Relaxed structures: AuIn3As2Te2

Shear strain was applied to AuIn3As2Te2 between [110] and [001]. The strain is the decrease of the right angle between them, in hundredths of a radian. Indices refer to the conventional cell of the ordered crystal (P-4m2). Only the atoms relaxed in the strained cells.

AuIn3As2Te2 (P-4m2), relaxed in BEEF-vdW (VASP):
{"group": "P-4m2", "cell": {"a": 4.512, "c": 12.908}, "sites": [["As", "2g", 0, 0.5, 0.3819], ["Au", "1a", 0, 0, 0], ["In", "1d", 0, 0, 0.5], ["In", "2f", 0.5, 0.5, 0.2646], ["Te", "2g", 0, 0.5, 0.8738]]}

AuIn3As2Te2 (P-4m2), relaxed in r2SCAN+SOC (our DFT code):
{"group": "P-4m2", "cell": {"a": 4.423, "c": 12.612}, "sites": [["As", "2g", 0, 0.5, 0.3816], ["Au", "1a", 0, 0, 0], ["In", "1d", 0, 0, 0.5], ["In", "2f", 0.5, 0.5, 0.2642], ["Te", "2g", 0, 0.5, 0.8753]]}

AuIn3As2Te2 (P-4m2), relaxed in LC-ωPBE (our DFT code):
{"group": "P-4m2", "cell": {"a": 4.327, "c": 12.429}, "sites": [["As", "2g", 0, 0.5, 0.3825], ["Au", "1a", 0, 0, 0], ["In", "1d", 0, 0, 0.5], ["In", "2f", 0.5, 0.5, 0.2653], ["Te", "2g", 0, 0.5, 0.8707]]}

AuIn3As2Te2 (P-4m2), relaxed in LDA (SIESTA):
{"group": "P-4m2", "cell": {"a": 4.388, "c": 12.522}, "sites": [["As", "2g", 0, 0.5, 0.3819], ["Au", "1a", 0, 0, 0], ["In", "1d", 0, 0, 0.5], ["In", "2f", 0.5, 0.5, 0.2648], ["Te", "2g", 0, 0.5, 0.8741]]}

AuIn3As2Te2 (P-4m2), +2.25% shear strain between [110] and [001], relaxed in r2SCAN (our DFT code):
{"group": "C2", "cell": {"a": 6.256, "b": 6.255, "c": 12.642, "beta": 91.29}, "sites": [["As", "4c", 0.2485, 0.2476, 0.3819], ["Au", "2a", 0, 0.0091, 0], ["In", "2b", 0, 0, 0.5], ["In", "4c", 0.0027, 0.5003, 0.7354], ["Te", "4c", 0.2459, 0.7476, 0.1256]]}

AuIn3As2Te2 (P-4m2), +2.25% shear strain between [110] and [001], relaxed in PBEsol (our DFT code):
{"group": "C2", "cell": {"a": 6.233, "b": 6.232, "c": 12.525, "beta": 91.29}, "sites": [["As", "4c", 0.2486, 0.2481, 0.3813], ["Au", "2a", 0, 0.0064, 0], ["In", "2b", 0, 0.0006, 0.5], ["In", "4c", 0.0024, 0.5012, 0.7363], ["Te", "4c", 0.2473, 0.7472, 0.1236]]}

AuIn3As2Te2 (P-4m2), +2.25% shear strain between [110] and [001], relaxed in r2SCAN+SOC (our DFT code):
{"group": "C2", "cell": {"a": 6.255, "b": 6.255, "c": 12.613, "beta": 91.29}, "sites": [["As", "4c", 0.2486, 0.2478, 0.3816], ["Au", "2a", 0, 0.0082, 0], ["In", "2b", 0, 0.0001, 0.5], ["In", "4c", 0.0025, 0.5006, 0.7358], ["Te", "4c", 0.2465, 0.7474, 0.1246]]}

AuIn3As2Te2 (P-4m2), +2.25% shear strain between [110] and [001], relaxed in LC-ωPBE (our DFT code):
{"group": "C2", "cell": {"a": 6.12, "b": 6.119, "c": 12.432, "beta": 91.29}, "sites": [["As", "4c", 0.2482, 0.2483, 0.3824], ["Au", "2a", 0, 0.007, 0], ["In", "2b", 0, 0.0005, 0.5], ["In", "4c", 0.0033, 0.5011, 0.7348], ["Te", "4c", 0.2465, 0.7469, 0.1293]]}

AuIn3As2Te2 (P-4m2), +2.25% shear strain between [110] and [001], relaxed in LDA (SIESTA):
{"group": "C2", "cell": {"a": 6.207, "b": 6.206, "c": 12.523, "beta": 91.29}, "sites": [["As", "4c", 0.2483, 0.2482, 0.3819], ["Au", "2a", 0, 0.0073, 0], ["In", "2b", 0, 0.0004, 0.5], ["In", "4c", 0.0031, 0.5009, 0.7352], ["Te", "4c", 0.2463, 0.7471, 0.1258]]}

AuIn3As2Te2 (P-4m2), +4.5% shear strain between [110] and [001], relaxed in r2SCAN (our DFT code):
{"group": "C2", "cell": {"a": 6.257, "b": 6.255, "c": 12.644, "beta": 92.58}, "sites": [["As", "4c", 0.2472, 0.2449, 0.3818], ["Au", "2a", 0, 0.0197, 0], ["In", "2b", 0, 0.9997, 0.5], ["In", "4c", 0.0053, 0.5001, 0.7355], ["Te", "4c", 0.2413, 0.7453, 0.1254]]}

AuIn3As2Te2 (P-4m2), +4.5% shear strain between [110] and [001], relaxed in PBEsol (our DFT code):
{"group": "C2", "cell": {"a": 6.234, "b": 6.232, "c": 12.527, "beta": 92.58}, "sites": [["As", "4c", 0.247, 0.2469, 0.3813], ["Au", "2a", 0, 0.0105, 0], ["In", "2b", 0, 0.0016, 0.5], ["In", "4c", 0.0048, 0.5031, 0.7364], ["Te", "4c", 0.2456, 0.744, 0.1234]]}

AuIn3As2Te2 (P-4m2), +4.5% shear strain between [110] and [001], relaxed in r2SCAN+SOC (our DFT code):
{"group": "C2", "cell": {"a": 6.256, "b": 6.255, "c": 12.615, "beta": 92.58}, "sites": [["As", "4c", 0.2471, 0.2456, 0.3816], ["Au", "2a", 0, 0.0162, 0], ["In", "2b", 0, 0.0003, 0.5], ["In", "4c", 0.0051, 0.5013, 0.736], ["Te", "4c", 0.243, 0.7449, 0.1244]]}

AuIn3As2Te2 (P-4m2), +4.5% shear strain between [110] and [001], relaxed in LC-ωPBE (our DFT code):
{"group": "C2", "cell": {"a": 6.121, "b": 6.119, "c": 12.434, "beta": 92.58}, "sites": [["As", "4c", 0.2464, 0.2468, 0.3824], ["Au", "2a", 0, 0.0134, 0], ["In", "2b", 0, 0.001, 0.5], ["In", "4c", 0.0067, 0.5023, 0.7348], ["Te", "4c", 0.2433, 0.7437, 0.1291]]}

AuIn3As2Te2 (P-4m2), +4.5% shear strain between [110] and [001], relaxed in LDA (SIESTA):
{"group": "C2", "cell": {"a": 6.208, "b": 6.206, "c": 12.525, "beta": 92.58}, "sites": [["As", "4c", 0.2465, 0.2465, 0.3818], ["Au", "2a", 0, 0.0143, 0], ["In", "2b", 0, 0.001, 0.5], ["In", "4c", 0.0064, 0.5018, 0.7354], ["Te", "4c", 0.2426, 0.744, 0.1256]]}

AuIn3As2Te2 (P-4m2), +6.75% shear strain between [110] and [001], relaxed in r2SCAN (our DFT code):
{"group": "C2", "cell": {"a": 6.259, "b": 6.255, "c": 12.648, "beta": 93.87}, "sites": [["As", "4c", 0.2457, 0.2428, 0.3817], ["Au", "2a", 0, 0.0278, 0], ["In", "2b", 0, 0.9999, 0.5], ["In", "4c", 0.008, 0.5007, 0.7358], ["Te", "4c", 0.2377, 0.7427, 0.125]]}

AuIn3As2Te2 (P-4m2), +6.75% shear strain between [110] and [001], relaxed in PBEsol (our DFT code):
{"group": "C2", "cell": {"a": 6.236, "b": 6.232, "c": 12.531, "beta": 93.87}, "sites": [["As", "4c", 0.2457, 0.2445, 0.3812], ["Au", "2a", 0, 0.0177, 0], ["In", "2b", 0, 0.0019, 0.5], ["In", "4c", 0.0068, 0.5041, 0.7365], ["Te", "4c", 0.2427, 0.7416, 0.123]]}

AuIn3As2Te2 (P-4m2), +6.75% shear strain between [110] and [001], relaxed in BEEF-vdW (VASP):
{"group": "C2", "cell": {"a": 6.385, "b": 6.381, "c": 12.915, "beta": 93.87}, "sites": [["As", "4c", 0.2479, 0.2346, 0.3816], ["Au", "2a", 0, 0.0609, 0], ["In", "2b", 0, 0.994, 0.5], ["In", "4c", 0.0069, 0.4899, 0.7363], ["Te", "4c", 0.224, 0.7481, 0.1242]]}

AuIn3As2Te2 (P-4m2), +6.75% shear strain between [110] and [001], relaxed in r2SCAN+SOC (our DFT code):
{"group": "C2", "cell": {"a": 6.258, "b": 6.255, "c": 12.619, "beta": 93.87}, "sites": [["As", "4c", 0.2457, 0.2439, 0.3815], ["Au", "2a", 0, 0.0228, 0], ["In", "2b", 0, 0.0009, 0.5], ["In", "4c", 0.0076, 0.5023, 0.7362], ["Te", "4c", 0.2403, 0.742, 0.1241]]}

AuIn3As2Te2 (P-4m2), +6.75% shear strain between [110] and [001], relaxed in LC-ωPBE (our DFT code):
{"group": "C2", "cell": {"a": 6.123, "b": 6.119, "c": 12.438, "beta": 93.87}, "sites": [["As", "4c", 0.2455, 0.2453, 0.3823], ["Au", "2a", 0, 0.0202, 0], ["In", "2b", 0, 0.0027, 0.5], ["In", "4c", 0.0098, 0.5028, 0.735], ["Te", "4c", 0.2396, 0.7404, 0.1289]]}

AuIn3As2Te2 (P-4m2), +6.75% shear strain between [110] and [001], relaxed in LDA (SIESTA):
{"group": "C2", "cell": {"a": 6.21, "b": 6.206, "c": 12.529, "beta": 93.87}, "sites": [["As", "4c", 0.2444, 0.2457, 0.3817], ["Au", "2a", 0, 0.018, 0], ["In", "2b", 0, 0.0021, 0.5], ["In", "4c", 0.0097, 0.5041, 0.7356], ["Te", "4c", 0.2409, 0.7402, 0.1253]]}
